Relaxed structures: I-42d MgGeP2(001) on P-4m2 InGaP2(001) [zincblende (100)]

1 cell of MgGeP2(001) on 2 of InGaP2(001), with [100] along [110]; the film is strained by −1.9% and −1.9% in the plane and +2.6% along its normal. The learned potential PET-MAD placed the film on the substrate, for up to three pairs of terminations. DFT then relaxed up to 6 Å on each side of the interface, with the rest of the substrate held and the rest of the film rigid, and the same atoms of each slab alone.

The interface (8 Ga, 7 Ge, 8 In, 7 Mg and 30 P atoms), relaxed in r2SCAN+rVV10:
60
Lattice="3.9847 3.9847 0 -3.9847 3.9847 0 0 0 56" pbc="T T F"
In -0.005 0.008 7.505
P -0.003 2.363 7.841
P -0.003 5.621 7.842
Ga 1.988 1.993 9.233
Ga 1.987 5.978 9.232
P -2.006 3.985 10.565
P 2.007 3.985 10.566
In 0 0 12.112
In 0 3.985 12.112
P 0 1.992 13.66
P 0 5.977 13.66
Ga -1.992 1.992 14.967
Ga 1.992 1.992 14.967
P -1.992 3.985 16.273
P 1.992 3.985 16.273
In 0 0 17.821
In 0 3.985 17.821
P 0 1.992 19.37
P 0 5.977 19.37
Ga -1.992 1.992 20.676
Ga 1.992 1.992 20.676
P -1.992 3.985 21.983
P 1.992 3.985 21.983
In 0 0 23.531
In 0 3.985 23.531
P -0.004 2.006 25.036
P -0.037 5.961 25.127
Ga -1.948 1.961 26.352
Ga 1.892 2.088 26.43
P -1.938 3.985 27.661
P 2.327 4.012 27.73
In 0.237 4.653 28.91
P -2.955 3.243 29.467
Mg 2.806 3.827 30.453
Ge -1.153 3.664 30.933
P -1.496 5.695 32.022
P -1.205 1.743 32.176
Mg 0.603 5.723 33.449
Ge 0.692 1.72 33.514
P 0.777 3.623 34.844
P -3.396 3.818 34.856
Mg -1.312 3.732 36.205
Ge 2.674 3.732 36.207
P -1.429 1.627 37.563
P -1.195 5.835 37.563
Mg 0.68 1.74 38.919
Ge 0.68 5.726 38.924
P -3.19 3.618 40.28
P 0.567 3.846 40.28
Ge -1.311 3.732 41.64
Mg 2.673 3.732 41.637
P -1.208 1.84 42.972
P -1.385 5.615 43.021
Ge 0.668 1.755 44.306
Mg 0.736 5.67 44.422
P -3.375 3.877 45.682
P 0.697 3.545 45.824
Ge 2.75 3.207 46.852
Mg -1.424 4.016 47.291
P -0.512 5.998 48.507

The strained slab of I-42d MgGeP2(001) alone (7 Ge, 7 Mg and 14 P atoms), relaxed in r2SCAN+rVV10:
28
Lattice="3.9847 3.9847 0 -3.9847 3.9847 0 0 0 33.6" pbc="T T F"
P 0.896 6.776 7.33
Mg 2.891 3.88 8.405
Ge -1.839 3.628 8.878
P -1.532 5.698 9.873
P -1.171 1.798 10.065
Mg 0.596 5.68 11.264
Ge 0.697 1.749 11.425
P 0.785 3.638 12.742
P -3.408 3.796 12.704
Mg -1.311 3.732 14.084
Ge 2.674 3.732 14.087
P -1.429 1.628 15.443
P -1.195 5.836 15.442
Mg 0.68 1.74 16.799
Ge 0.681 5.726 16.804
P -3.189 3.618 18.16
P 0.568 3.847 18.16
Ge -1.311 3.733 19.519
Mg 2.674 3.732 19.517
P -1.207 1.841 20.851
P -1.384 5.615 20.901
Ge 0.668 1.755 22.186
Mg 0.736 5.67 22.302
P -3.375 3.878 23.562
P 0.697 3.546 23.703
Ge 2.75 3.207 24.731
Mg -1.424 4.016 25.17
P -0.512 5.999 26.387

The interface (8 Ga, 7 Ge, 8 In, 7 Mg and 30 P atoms), relaxed in r2SCAN+rVV10:
60
Lattice="3.9847 3.9847 0 -3.9847 3.9847 0 0 0 56" pbc="T T F"
Ga -1.991 5.976 7.484
P -1.991 3.791 7.571
P 1.992 4.178 7.57
In -0.001 3.982 9.211
In -0.001 7.968 9.209
P -0.002 1.989 10.77
P 0.003 5.975 10.77
Ga -1.992 1.992 12.067
Ga 1.992 1.992 12.067
P -1.992 3.985 13.373
P 1.992 3.985 13.373
In 0 0 14.921
In 0 3.985 14.921
P 0 1.992 16.469
P 0 5.977 16.469
Ga -1.992 1.992 17.776
Ga 1.992 1.992 17.776
P -1.992 3.985 19.082
P 1.992 3.985 19.082
In 0 0 20.631
In 0 3.985 20.631
P 0 1.992 22.179
P 0 5.977 22.179
Ga -1.992 1.992 23.485
Ga 1.992 1.992 23.485
P 2.004 3.99 24.737
P -2.034 3.979 24.841
In 0.051 3.982 26.29
In 3.876 4.083 26.397
P 0.2 5.992 27.849
P 0.259 2.055 27.927
Ga -1.705 2.587 28.98
P -0.865 5.119 29.559
Mg 0.937 1.89 30.493
Ge 0.984 5.698 30.938
P -3.316 3.739 32.043
P 0.985 3.788 32.207
Ge 2.872 3.739 33.549
Mg -1.204 3.759 33.462
P -1.025 1.662 34.869
P -1.218 5.833 34.882
Ge 0.869 1.771 36.234
Mg 0.869 5.755 36.232
P 0.751 3.651 37.59
P -3 3.874 37.59
Mg 2.86 3.763 38.946
Ge -1.124 3.764 38.951
P -1.237 1.885 40.307
P -1.009 5.641 40.307
Mg 0.869 1.77 41.664
Ge 0.869 5.755 41.667
P -3.189 3.654 43.048
P 0.973 3.864 42.999
Ge 2.848 3.778 44.333
Mg -1.068 3.709 44.45
P -1.195 5.901 45.709
P -1.108 1.584 45.851
Ge 0.945 1.246 46.879
Mg 0.756 6.04 47.318
P -2.316 4.037 48.534
